Relaxed structures from a DFT study of the C vacancy at the Si core of the basal 90° Shockley partial in SiC (P63mc)

They can include metastable forms and reference structures, such as a clean host or a free molecule. Learned potentials proposed many of the starting structures, and made any amorphous part.

The defect in the dipole's cell (C447Si448, charge -2), relaxed in r2SCAN:
895
Lattice="19.5527 -20.1928 -1.5565 17.7566 20.1928 1.5522 0 0 12.3107" pbc="T T T"
Si 8.976 -2.386 -0.186
C 8.891 -5.502 -0.063
C 17.57 -17.966 -0.008
Si 19.358 -17.344 -0.005
C 19.449 -15.45 -0.007
Si 15.93 -14.799 -0.005
Si 21.237 -14.824 -0.01
C 15.968 -12.905 -0.007
C 21.281 -12.921 -0.013
Si 14.202 -12.278 -0.008
Si 19.508 -12.288 -0.011
Si 24.851 -12.307 -0.022
C 14.205 -10.401 -0.01
C 19.521 -10.395 -0.012
C 24.866 -10.399 -0.018
Si 12.429 -9.792 -0.012
Si 17.742 -9.766 -0.011
Si 23.085 -9.75 -0.015
Si 28.432 -9.759 -0.02
C 12.413 -7.915 -0.018
C 17.723 -7.872 -0.012
C 23.08 -7.842 -0.015
C 28.444 -7.836 -0.015
Si 8.885 -7.353 -0.034
Si 14.173 -7.283 -0.012
Si 19.494 -7.238 -0.013
Si 24.866 -7.185 -0.018
Si 30.238 -7.212 -0.016
C 14.133 -5.405 -0.011
C 19.441 -5.349 -0.013
C 24.842 -5.278 -0.019
C 30.27 -5.312 -0.015
Si 10.647 -4.887 -0.02
Si 5.409 -4.811 -0.021
Si 15.879 -4.748 -0.01
Si 21.211 -4.7 -0.018
Si 32.081 -4.693 -0.009
Si 26.636 -4.577 0
C 10.655 -3.055 -0.011
C 5.49 -2.924 -0.018
C 15.778 -2.857 -0.004
C 21.095 -2.808 -0.023
C 32.178 -2.792 -0.004
C 26.606 -2.628 0.033
Si 13.994 -2.254 0
Si 3.788 -2.237 0.012
Si 19.279 -2.196 -0.014
Si 24.697 -2.083 -0.028
Si 30.382 -2.124 -0.024
C 13.788 -0.366 0.024
C 19.064 -0.311 -0.011
C 36.002 -0.304 0.001
C 4.052 -0.345 0.074
Si 5.929 0.244 0.123
Si 11.994 0.228 0.069
Si 27.231 0.476 0.329
Si 9.407 0.204 1.201
C 8.073 -3.026 1.362
Si 25.144 0.534 1.391
C 8.967 2.095 1.411
C 20.225 -17.98 1.538
Si 22.032 -17.362 1.539
C 22.115 -15.466 1.53
C 16.803 -15.432 1.533
Si 23.915 -14.85 1.521
Si 18.578 -14.809 1.531
C 13.324 -12.881 1.533
C 18.621 -12.912 1.528
C 23.951 -12.939 1.519
Si 16.853 -12.282 1.529
Si 22.176 -12.293 1.524
C 11.549 -10.409 1.529
C 16.86 -10.397 1.527
C 22.191 -10.393 1.524
C 27.539 -10.41 1.518
Si 9.773 -9.807 1.525
Si 15.084 -9.777 1.529
Si 20.41 -9.759 1.526
Si 25.761 -9.748 1.52
C 9.766 -7.94 1.512
C 15.065 -7.892 1.526
C 20.395 -7.859 1.526
C 25.764 -7.829 1.522
Si 11.532 -7.325 1.526
Si 16.827 -7.256 1.527
Si 22.174 -7.217 1.523
Si 27.551 -7.175 1.523
C 6.257 -5.453 1.516
C 11.511 -5.463 1.528
C 16.777 -5.37 1.528
C 22.129 -5.324 1.521
C 27.56 -5.258 1.53
Si 8.031 -4.876 1.457
Si 13.245 -4.787 1.528
Si 18.534 -4.723 1.526
Si 23.909 -4.657 1.514
Si 29.386 -4.651 1.527
C 2.888 -2.869 1.543
C 13.171 -2.896 1.539
C 18.419 -2.831 1.526
C 23.802 -2.764 1.505
C 29.46 -2.761 1.533
Si 6.373 -2.357 1.526
Si 11.399 -2.311 1.524
Si 16.619 -2.216 1.536
Si 21.966 -2.166 1.512
Si 33.116 -2.174 1.536
C 21.726 -0.286 1.502
C 33.352 -0.282 1.515
Si 19.921 0.329 1.523
Si 35.147 0.334 1.533
C 14.385 2.177 1.546
C 19.731 2.222 1.534
C 24.912 2.39 1.542
Si 5.177 2.797 1.545
Si 10.753 2.757 1.513
Si 16.159 2.82 1.541
Si 21.481 2.863 1.531
C 5.245 4.697 1.535
C 10.687 4.658 1.528
C 16.069 4.712 1.539
C 21.397 4.752 1.541
Si 7.053 5.308 1.507
Si 12.47 5.315 1.536
Si 17.842 5.354 1.539
C 7.076 7.228 1.524
C 12.444 7.224 1.538
C 17.798 7.251 1.541
C 23.117 7.29 1.549
C 28.424 7.325 1.548
Si 10.654 7.854 1.535
Si 16.014 7.869 1.54
Si 21.343 7.889 1.543
C 10.658 9.768 1.539
C 16.007 9.763 1.542
C 21.328 9.769 1.542
C 26.644 9.781 1.541
Si 14.229 10.401 1.541
Si 19.558 10.397 1.542
Si 24.869 10.384 1.541
C 14.253 12.306 1.545
C 19.572 12.289 1.544
C 24.867 12.254 1.535
Si 16.039 12.93 1.546
Si 21.347 12.9 1.542
C 21.39 14.783 1.544
Si 27.668 -2.053 1.589
C 11.157 -0.421 1.59
C 1.34 -0.316 1.555
C 16.397 -0.331 1.552
Si 3.146 0.303 1.57
Si 14.577 0.284 1.579
Si 29.908 0.386 1.564
C 3.348 2.194 1.553
C 30.078 2.288 1.576
Si 31.843 2.888 1.556
Si 26.669 2.97 1.604
C 26.66 4.849 1.585
C 31.917 4.779 1.552
Si 23.151 5.408 1.551
Si 28.419 5.453 1.556
Si 26.65 7.915 1.552
C 16.097 14.823 1.55
Si 17.889 15.451 1.551
C 18.004 17.347 1.558
Si 16.251 17.994 1.557
C 6.744 -0.521 1.759
C 28.168 -0.232 1.837
C 8.278 -0.526 2.471
Si 8.81 -2.357 2.905
Si 8.884 -7.34 3.046
C 8.88 -5.478 3.02
Si 10.62 -4.831 3.049
Si 24.694 -2.106 3.028
C 24.409 -0.229 2.99
Si 22.573 0.36 3.034
Si 7.939 2.719 2.971
C 7.952 4.641 3.024
C 17.569 -17.965 3.075
Si 19.357 -17.342 3.075
C 19.448 -15.448 3.071
Si 15.943 -14.784 3.073
Si 21.235 -14.822 3.068
C 15.976 -12.896 3.07
C 21.28 -12.92 3.064
Si 14.205 -12.28 3.073
Si 19.508 -12.287 3.067
Si 24.853 -12.309 3.055
C 14.207 -10.404 3.069
C 19.52 -10.395 3.066
C 24.867 -10.399 3.059
Si 12.432 -9.796 3.067
Si 17.742 -9.766 3.067
Si 23.085 -9.752 3.062
Si 28.432 -9.756 3.059
C 12.42 -7.925 3.06
C 17.722 -7.873 3.066
C 23.079 -7.843 3.063
C 28.443 -7.831 3.065
Si 14.176 -7.284 3.063
Si 19.494 -7.238 3.065
Si 24.863 -7.19 3.06
Si 30.235 -7.203 3.071
C 14.136 -5.406 3.063
C 19.441 -5.349 3.064
C 24.836 -5.284 3.057
C 30.265 -5.291 3.082
Si 5.409 -4.817 3.065
Si 15.879 -4.746 3.067
Si 21.21 -4.701 3.06
Si 32.086 -4.695 3.075
Si 26.628 -4.606 3.06
C 5.496 -2.938 3.073
C 10.577 -2.936 3.055
C 15.775 -2.852 3.073
C 21.093 -2.81 3.054
C 32.183 -2.803 3.084
C 26.576 -2.683 3.062
Si 3.783 -2.247 3.082
Si 13.985 -2.248 3.082
Si 19.279 -2.196 3.063
Si 30.405 -2.104 3.076
C 13.703 -0.366 3.136
C 3.97 -0.348 3.113
C 19.06 -0.312 3.058
C 35.996 -0.302 3.084
C 30.819 -0.245 3.054
Si 5.763 0.241 3.147
Si 0.495 0.321 3.099
Si 17.26 0.311 3.077
Si 32.554 0.359 3.073
C 6.065 2.131 3.068
C 11.663 2.119 3.084
C 17.074 2.204 3.076
C 22.356 2.249 3.075
C 32.707 2.256 3.089
Si 13.457 2.781 3.086
Si 18.833 2.842 3.071
Si 24.078 2.927 3.09
Si 34.475 2.868 3.085
Si 29.271 2.995 3.109
C 13.378 4.68 3.077
C 18.742 4.731 3.076
C 24.028 4.806 3.1
C 29.297 4.854 3.093
Si 9.758 5.279 3.062
Si 15.16 5.334 3.079
Si 20.504 5.373 3.078
Si 25.782 5.445 3.11
Si 31.064 5.433 3.09
C 9.757 7.206 3.072
C 15.123 7.237 3.079
C 20.462 7.265 3.081
C 25.767 7.318 3.095
Si 7.976 7.865 3.066
Si 13.334 7.859 3.079
Si 18.685 7.878 3.079
Si 23.994 7.906 3.087
Si 29.307 7.916 3.087
C 13.333 9.763 3.081
C 18.672 9.766 3.081
C 23.983 9.776 3.08
Si 11.554 10.417 3.08
Si 16.899 10.399 3.081
Si 22.212 10.392 3.081
C 11.572 12.334 3.085
C 16.92 12.297 3.084
C 22.217 12.274 3.08
Si 13.367 12.95 3.084
Si 18.699 12.919 3.084
Si 23.991 12.87 3.074
C 13.416 14.846 3.088
C 18.754 14.809 3.088
Si 20.538 15.429 3.085
Si 15.221 15.467 3.09
C 15.332 17.364 3.095
Si 18.908 17.98 3.098
Si 11.825 0.219 3.184
C 27.527 2.382 3.17
Si 27.876 0.57 3.491
Si 8.339 0.214 4.293
C 8.058 -3.005 4.496
Si 29.962 0.542 4.52
C 8.794 2.081 4.502
C 20.223 -17.979 4.614
Si 22.029 -17.359 4.614
C 22.114 -15.464 4.605
C 16.799 -15.436 4.613
Si 18.575 -14.812 4.611
Si 23.914 -14.849 4.597
C 13.32 -12.89 4.611
C 18.62 -12.914 4.607
C 23.951 -12.938 4.595
Si 16.852 -12.283 4.61
Si 22.175 -12.294 4.601
C 11.55 -10.41 4.606
C 16.86 -10.397 4.608
C 22.191 -10.394 4.602
C 27.538 -10.411 4.594
Si 9.774 -9.809 4.601
Si 15.084 -9.776 4.607
Si 20.409 -9.759 4.604
Si 25.76 -9.749 4.598
C 9.767 -7.942 4.585
C 15.064 -7.89 4.604
C 20.395 -7.859 4.604
C 25.762 -7.829 4.601
Si 11.53 -7.323 4.59
Si 16.827 -7.255 4.605
Si 22.174 -7.218 4.602
Si 27.547 -7.173 4.605
C 6.258 -5.46 4.598
C 11.51 -5.457 4.582
C 16.776 -5.37 4.605
C 22.13 -5.323 4.6
C 27.537 -5.246 4.613
Si 8.022 -4.867 4.556
Si 13.252 -4.798 4.602
Si 18.534 -4.723 4.604
Si 23.911 -4.661 4.596
Si 29.339 -4.6 4.607
C 2.891 -2.863 4.623
C 13.185 -2.917 4.61
C 18.419 -2.831 4.604
C 23.813 -2.762 4.585
C 29.339 -2.631 4.61
Si 11.418 -2.364 4.624
Si 6.377 -2.298 4.609
Si 16.621 -2.216 4.611
Si 21.962 -2.166 4.591
Si 33.123 -2.174 4.616
C 1.354 -0.316 4.648
C 16.412 -0.33 4.616
C 21.695 -0.289 4.567
C 33.359 -0.283 4.628
Si 14.603 0.286 4.635
Si 19.903 0.328 4.593
Si 35.149 0.336 4.629
Si 25.117 0.39 4.592
C 3.362 2.189 4.637
C 14.4 2.18 4.619
C 19.721 2.222 4.61
C 24.953 2.292 4.628
C 30.142 2.398 4.64
Si 10.684 2.684 4.596
Si 5.197 2.783 4.628
Si 16.167 2.823 4.616
Si 21.468 2.865 4.61
Si 31.885 2.935 4.632
C 10.654 4.618 4.608
C 5.252 4.687 4.615
C 16.073 4.713 4.616
C 21.392 4.754 4.617
C 31.939 4.811 4.627
Si 7.06 5.295 4.586
Si 12.453 5.295 4.613
Si 17.844 5.355 4.616
Si 23.142 5.418 4.624
Si 28.42 5.445 4.64
C 7.078 7.221 4.601
C 12.435 7.213 4.615
C 17.8 7.252 4.618
C 23.112 7.296 4.623
C 28.423 7.319 4.628
Si 10.651 7.854 4.612
Si 16.015 7.869 4.617
Si 21.34 7.891 4.62
Si 26.649 7.915 4.629
C 10.657 9.769 4.616
C 16.008 9.764 4.619
C 21.327 9.771 4.619
C 26.644 9.779 4.618
Si 14.23 10.403 4.619
Si 19.557 10.397 4.62
Si 24.87 10.387 4.618
C 14.254 12.308 4.622
C 19.571 12.288 4.622
C 24.868 12.259 4.612
Si 16.04 12.931 4.623
Si 21.346 12.899 4.62
C 16.098 14.824 4.627
C 21.389 14.781 4.622
Si 17.89 15.452 4.628
C 18.005 17.35 4.636
Si 16.25 17.995 4.635
Si 27.373 -2.054 4.662
C 6.593 -0.402 4.689
Si 3.173 0.298 4.67
Si 26.666 2.976 4.686
C 26.656 4.842 4.655
C 11.027 -0.534 4.834
C 26.873 -0.231 4.812
C 9.484 -0.554 5.511
Si 8.976 -2.386 5.97
C 19.448 -15.451 6.15
Si 21.236 -14.825 6.146
C 15.966 -12.908 6.147
C 21.28 -12.922 6.142
Si 14.2 -12.281 6.149
Si 19.508 -12.289 6.145
Si 24.851 -12.308 6.133
C 14.204 -10.403 6.145
C 19.52 -10.396 6.143
C 24.865 -10.399 6.137
Si 12.429 -9.792 6.144
Si 17.742 -9.766 6.145
Si 23.084 -9.753 6.14
Si 28.433 -9.76 6.134
C 12.414 -7.915 6.137
C 17.723 -7.872 6.144
C 23.077 -7.845 6.141
C 28.444 -7.837 6.138
Si 8.885 -7.353 6.121
Si 14.173 -7.283 6.143
Si 19.493 -7.238 6.143
Si 24.861 -7.194 6.141
Si 30.235 -7.206 6.134
C 8.891 -5.502 6.092
C 14.133 -5.405 6.145
C 19.441 -5.349 6.142
C 24.831 -5.288 6.143
C 30.264 -5.295 6.13
Si 10.647 -4.887 6.136
Si 5.409 -4.811 6.135
Si 15.88 -4.747 6.145
Si 21.21 -4.701 6.14
Si 32.079 -4.689 6.143
C 10.655 -3.055 6.145
C 5.491 -2.924 6.137
C 21.092 -2.807 6.135
C 32.165 -2.788 6.143
Si 19.277 -2.195 6.143
Si 30.369 -2.105 6.141
C 19.058 -0.31 6.145
C 24.231 -0.258 6.095
C 30.644 -0.218 6.122
Si 22.494 0.352 6.122
Si 32.477 0.365 6.148
C 11.69 2.12 6.139
C 22.342 2.25 6.144
Si 7.951 2.723 6.09
Si 13.469 2.793 6.15
C 7.956 4.644 6.124
Si 9.758 5.282 6.142
C 9.758 7.208 6.149
Si 7.976 7.864 6.143
C 17.567 -17.967 6.153
Si 19.356 -17.345 6.154
Si 15.926 -14.802 6.15
Si 26.623 -4.616 6.177
C 15.779 -2.856 6.151
C 26.562 -2.697 6.226
Si 13.995 -2.254 6.155
Si 3.789 -2.237 6.168
Si 24.65 -2.112 6.157
C 13.789 -0.366 6.178
C 4.052 -0.344 6.229
C 36 -0.303 6.165
Si 11.995 0.228 6.224
Si 0.488 0.322 6.176
Si 17.25 0.311 6.16
C 6.096 2.141 6.184
C 17.07 2.204 6.158
C 32.692 2.254 6.171
C 27.503 2.359 6.233
Si 18.831 2.84 6.153
Si 24.066 2.938 6.151
Si 29.255 2.941 6.192
Si 34.467 2.863 6.169
C 13.383 4.686 6.152
C 18.741 4.73 6.155
C 24.022 4.812 6.155
C 29.287 4.822 6.178
Si 15.163 5.337 6.153
Si 20.504 5.373 6.157
Si 25.779 5.445 6.186
Si 31.054 5.42 6.168
C 15.124 7.238 6.155
C 20.462 7.265 6.159
C 25.765 7.318 6.169
Si 13.335 7.858 6.153
Si 18.685 7.878 6.158
Si 23.993 7.906 6.162
Si 29.306 7.916 6.166
C 13.334 9.762 6.155
C 18.672 9.766 6.159
C 23.983 9.776 6.157
Si 11.555 10.414 6.155
Si 16.899 10.399 6.159
Si 22.212 10.392 6.158
C 11.576 12.327 6.158
C 16.92 12.297 6.162
C 22.217 12.273 6.158
Si 13.369 12.948 6.162
Si 18.699 12.92 6.162
Si 23.992 12.867 6.153
C 13.42 14.845 6.167
C 18.754 14.81 6.165
Si 20.538 15.432 6.164
Si 15.223 15.466 6.167
C 15.335 17.363 6.173
Si 18.91 17.981 6.178
Si 5.929 0.244 6.279
Si 27.165 0.536 6.541
Si 9.408 0.204 7.356
C 8.073 -3.026 7.517
Si 8.031 -4.876 7.612
Si 25.075 0.544 7.56
C 8.967 2.095 7.567
C 20.224 -17.981 7.694
Si 22.031 -17.363 7.695
C 22.115 -15.467 7.686
C 16.795 -15.438 7.689
Si 23.915 -14.851 7.677
Si 18.572 -14.812 7.687
C 13.322 -12.889 7.688
C 18.619 -12.915 7.684
C 23.951 -12.94 7.675
Si 16.85 -12.286 7.685
Si 22.175 -12.295 7.68
C 11.549 -10.409 7.683
C 16.859 -10.4 7.683
C 22.19 -10.396 7.68
C 27.54 -10.412 7.673
Si 9.773 -9.809 7.681
Si 15.083 -9.779 7.684
Si 20.409 -9.761 7.682
Si 25.76 -9.752 7.676
C 9.766 -7.941 7.667
C 15.065 -7.893 7.681
C 20.393 -7.861 7.682
C 25.763 -7.835 7.679
Si 11.531 -7.326 7.681
Si 16.827 -7.256 7.683
Si 22.171 -7.221 7.68
Si 27.552 -7.186 7.683
C 6.258 -5.454 7.671
C 11.511 -5.463 7.684
C 16.776 -5.37 7.684
C 22.123 -5.328 7.68
C 27.561 -5.279 7.691
Si 13.245 -4.787 7.683
Si 18.533 -4.723 7.682
Si 23.903 -4.668 7.684
Si 29.386 -4.662 7.687
C 2.888 -2.869 7.698
C 13.171 -2.895 7.694
C 18.418 -2.831 7.683
C 23.784 -2.776 7.684
C 29.459 -2.776 7.693
Si 6.373 -2.357 7.682
Si 11.4 -2.311 7.679
Si 16.618 -2.216 7.692
Si 21.953 -2.167 7.681
Si 33.111 -2.175 7.689
Si 27.657 -2.091 7.748
C 11.158 -0.421 7.745
C 1.34 -0.316 7.713
C 16.397 -0.33 7.709
C 21.692 -0.288 7.678
C 33.333 -0.282 7.688
Si 3.146 0.303 7.726
Si 14.577 0.284 7.734
Si 19.903 0.329 7.689
Si 35.137 0.333 7.698
Si 29.857 0.382 7.717
C 3.348 2.194 7.709
C 14.384 2.177 7.702
C 19.725 2.223 7.691
C 30.065 2.279 7.725
C 24.897 2.4 7.7
Si 5.177 2.797 7.7
Si 10.754 2.757 7.668
Si 16.159 2.82 7.697
Si 21.475 2.865 7.691
Si 31.83 2.882 7.712
C 5.245 4.697 7.69
C 10.688 4.658 7.683
C 16.069 4.712 7.694
C 21.395 4.754 7.696
C 31.912 4.775 7.706
C 26.654 4.854 7.728
Si 7.053 5.308 7.662
Si 12.47 5.314 7.691
Si 17.842 5.354 7.695
Si 23.148 5.411 7.702
Si 28.416 5.448 7.716
C 7.076 7.228 7.679
C 12.444 7.224 7.693
C 17.798 7.251 7.696
C 23.116 7.293 7.7
C 28.424 7.322 7.704
Si 10.654 7.853 7.689
Si 16.014 7.869 7.696
Si 21.342 7.89 7.698
Si 26.649 7.914 7.706
C 10.658 9.767 7.693
C 16.008 9.763 7.697
C 21.328 9.77 7.697
C 26.644 9.78 7.695
Si 14.23 10.401 7.696
Si 19.558 10.397 7.698
Si 24.868 10.384 7.696
C 14.253 12.305 7.699
C 19.572 12.289 7.7
C 24.867 12.254 7.691
Si 16.04 12.93 7.701
Si 21.347 12.9 7.698
C 16.097 14.823 7.705
C 21.39 14.783 7.699
Si 17.89 15.451 7.706
C 18.005 17.347 7.713
Si 16.252 17.994 7.713
Si 26.662 2.981 7.781
C 6.745 -0.522 7.915
C 28.125 -0.264 7.875
C 8.278 -0.526 8.627
Si 8.81 -2.357 9.06
Si 7.94 2.719 9.126
C 17.561 -17.968 9.229
Si 19.352 -17.344 9.229
C 19.445 -15.45 9.226
Si 15.932 -14.794 9.228
Si 21.233 -14.824 9.223
C 15.971 -12.903 9.225
C 21.279 -12.921 9.22
Si 14.202 -12.283 9.226
Si 19.506 -12.289 9.222
Si 24.853 -12.31 9.211
C 14.206 -10.406 9.223
C 19.519 -10.397 9.221
C 24.867 -10.401 9.215
Si 12.431 -9.797 9.222
Si 17.741 -9.768 9.222
Si 23.085 -9.754 9.218
Si 28.433 -9.76 9.215
C 12.42 -7.926 9.215
C 17.722 -7.874 9.222
C 23.077 -7.847 9.218
C 28.444 -7.839 9.222
Si 8.884 -7.34 9.201
Si 14.175 -7.285 9.218
Si 19.493 -7.239 9.221
Si 24.862 -7.195 9.219
Si 30.238 -7.214 9.223
C 8.88 -5.478 9.175
C 14.136 -5.406 9.218
C 19.439 -5.351 9.221
C 24.835 -5.296 9.218
C 30.273 -5.315 9.229
Si 5.409 -4.817 9.221
Si 10.62 -4.832 9.204
Si 15.879 -4.746 9.223
Si 21.207 -4.702 9.219
Si 32.086 -4.7 9.227
Si 26.629 -4.609 9.222
C 5.496 -2.938 9.229
C 10.577 -2.936 9.21
C 15.774 -2.852 9.229
C 21.087 -2.812 9.218
C 32.192 -2.806 9.231
C 26.585 -2.709 9.215
Si 3.783 -2.247 9.237
Si 13.985 -2.248 9.238
Si 19.275 -2.196 9.223
Si 24.712 -2.104 9.195
Si 30.41 -2.13 9.239
C 19.053 -0.313 9.223
C 30.732 -0.251 9.23
C 35.993 -0.303 9.242
C 24.408 -0.225 9.153
Si 17.257 0.311 9.237
Si 22.578 0.358 9.2
Si 32.497 0.355 9.239
C 6.065 2.131 9.223
C 11.663 2.119 9.239
C 17.073 2.205 9.233
C 32.685 2.248 9.247
C 22.354 2.251 9.229
Si 13.457 2.781 9.242
Si 18.832 2.843 9.23
Si 24.069 2.95 9.249
Si 34.46 2.862 9.242
C 7.952 4.641 9.179
C 13.378 4.68 9.233
C 18.742 4.732 9.233
C 24.024 4.823 9.249
C 29.288 4.833 9.248
Si 9.758 5.279 9.218
Si 15.16 5.334 9.234
Si 20.505 5.374 9.235
Si 31.051 5.42 9.245
C 9.757 7.205 9.227
C 15.123 7.237 9.235
C 20.463 7.266 9.236
C 25.768 7.319 9.249
Si 7.977 7.864 9.222
Si 13.334 7.859 9.234
Si 18.685 7.878 9.235
Si 23.995 7.905 9.241
Si 29.307 7.914 9.242
C 13.333 9.762 9.235
C 18.672 9.766 9.236
C 23.983 9.775 9.235
Si 11.554 10.416 9.232
Si 16.899 10.399 9.236
Si 22.212 10.392 9.236
C 11.572 12.332 9.233
C 16.919 12.297 9.239
C 22.217 12.274 9.236
Si 13.366 12.949 9.236
Si 18.699 12.919 9.239
Si 23.991 12.869 9.229
C 13.415 14.846 9.238
C 18.754 14.809 9.243
Si 20.538 15.429 9.241
Si 15.219 15.468 9.243
C 15.329 17.365 9.246
C 13.703 -0.366 9.292
C 3.971 -0.349 9.268
Si 5.763 0.241 9.303
Si 11.825 0.219 9.34
Si 0.493 0.32 9.255
C 27.495 2.347 9.299
Si 29.22 2.953 9.257
Si 25.785 5.446 9.266
Si 18.908 17.98 9.253
Si 27.601 0.298 9.798
Si 8.339 0.214 10.448
C 9.767 -7.943 10.74
Si 11.53 -7.323 10.745
C 11.51 -5.457 10.737
Si 8.022 -4.867 10.711
C 8.058 -3.005 10.651
C 23.821 -2.761 10.741
Si 21.972 -2.166 10.748
C 21.707 -0.289 10.728
Si 25.293 0.496 10.683
Si 29.809 0.506 10.704
C 8.795 2.081 10.657
Si 7.061 5.295 10.742
C 20.223 -17.979 10.766
Si 22.029 -17.36 10.768
C 22.114 -15.465 10.76
C 16.796 -15.438 10.767
Si 18.573 -14.813 10.765
Si 23.914 -14.849 10.752
C 13.322 -12.889 10.767
C 18.619 -12.915 10.762
C 23.951 -12.939 10.751
Si 16.851 -12.285 10.764
Si 22.175 -12.294 10.757
C 11.55 -10.409 10.761
C 16.859 -10.399 10.762
C 22.191 -10.394 10.758
C 27.539 -10.414 10.751
Si 9.774 -9.809 10.756
Si 15.083 -9.777 10.761
Si 20.41 -9.759 10.759
Si 25.761 -9.75 10.754
C 15.064 -7.891 10.759
C 20.395 -7.859 10.759
C 25.764 -7.833 10.756
Si 16.827 -7.256 10.76
Si 22.175 -7.217 10.757
Si 27.548 -7.172 10.761
C 6.258 -5.46 10.753
C 16.775 -5.37 10.761
C 22.13 -5.323 10.756
C 27.548 -5.252 10.767
Si 13.252 -4.798 10.757
Si 18.532 -4.724 10.76
Si 23.914 -4.658 10.751
Si 29.365 -4.627 10.761
C 2.89 -2.864 10.778
C 13.185 -2.917 10.765
C 18.416 -2.832 10.762
C 29.424 -2.721 10.762
Si 11.418 -2.364 10.78
Si 6.377 -2.298 10.764
Si 16.619 -2.216 10.767
Si 33.121 -2.178 10.77
Si 27.548 -1.962 10.763
C 6.594 -0.402 10.844
C 1.355 -0.317 10.801
C 16.41 -0.331 10.775
C 33.34 -0.286 10.776
Si 3.174 0.298 10.825
Si 14.602 0.286 10.792
Si 19.912 0.329 10.752
Si 35.136 0.333 10.781
C 3.363 2.188 10.792
C 14.4 2.18 10.775
C 19.725 2.222 10.767
C 24.941 2.358 10.775
C 30.095 2.358 10.794
Si 10.684 2.684 10.752
Si 5.197 2.782 10.784
Si 16.167 2.823 10.772
Si 21.474 2.865 10.767
Si 31.845 2.911 10.784
Si 26.682 2.971 10.823
C 10.654 4.618 10.763
C 5.253 4.687 10.77
C 16.074 4.713 10.772
C 21.394 4.755 10.774
C 26.664 4.848 10.811
C 31.924 4.794 10.783
Si 12.453 5.294 10.769
Si 17.844 5.356 10.772
Si 23.145 5.422 10.782
Si 28.423 5.443 10.792
C 7.078 7.22 10.757
C 12.436 7.213 10.77
C 17.8 7.252 10.774
C 23.113 7.299 10.78
C 28.427 7.319 10.783
Si 10.652 7.854 10.767
Si 16.016 7.869 10.773
Si 21.341 7.892 10.776
Si 26.651 7.912 10.785
C 10.658 9.768 10.77
C 16.008 9.764 10.774
C 21.327 9.771 10.775
C 26.644 9.778 10.773
Si 14.23 10.403 10.774
Si 19.557 10.398 10.775
Si 24.87 10.385 10.773
C 14.252 12.308 10.776
C 19.571 12.289 10.777
C 24.868 12.258 10.768
Si 16.039 12.931 10.778
Si 21.346 12.899 10.776
C 16.096 14.824 10.781
C 21.389 14.781 10.778
Si 17.889 15.452 10.783
C 18.003 17.35 10.79
Si 16.248 17.994 10.79
C 11.027 -0.534 10.99
C 9.484 -0.554 11.667
C 24.325 -0.233 12.198
Si 7.951 2.723 12.245
C 30.621 -0.232 12.269
Si 0.488 0.322 12.327
Si 17.253 0.31 12.316
Si 22.557 0.356 12.252
Si 32.462 0.361 12.295
C 6.096 2.14 12.339
C 11.69 2.12 12.295
C 17.072 2.204 12.313
C 32.68 2.25 12.32
C 22.354 2.25 12.299
Si 13.469 2.793 12.305
Si 18.834 2.84 12.308
Si 24.074 2.947 12.304
Si 29.246 2.945 12.348
Si 34.46 2.861 12.32
C 7.956 4.644 12.279
C 13.383 4.686 12.308
C 18.742 4.73 12.311
C 24.026 4.82 12.317
C 29.291 4.826 12.334
Si 9.758 5.282 12.297
Si 15.163 5.337 12.309
Si 20.506 5.373 12.313
Si 25.787 5.441 12.342
Si 31.054 5.42 12.323
C 9.758 7.208 12.304
C 15.124 7.238 12.311
C 20.463 7.265 12.315
C 25.769 7.316 12.327
Si 7.977 7.864 12.299
Si 13.335 7.858 12.308
Si 18.685 7.878 12.313
Si 23.996 7.904 12.32
Si 29.308 7.916 12.32
C 13.335 9.761 12.311
C 18.672 9.766 12.314
C 23.984 9.775 12.313
Si 11.556 10.412 12.311
Si 16.899 10.399 12.314
Si 22.212 10.391 12.314
C 11.577 12.323 12.315
C 16.919 12.298 12.317
C 22.217 12.273 12.313
Si 13.368 12.947 12.317
Si 18.699 12.92 12.317
Si 23.992 12.866 12.308
C 13.419 14.843 12.322
C 18.754 14.81 12.32
Si 20.538 15.431 12.319
Si 15.222 15.466 12.322
C 15.335 17.363 12.328
Si 18.91 17.98 12.333
C 27.511 2.372 12.402
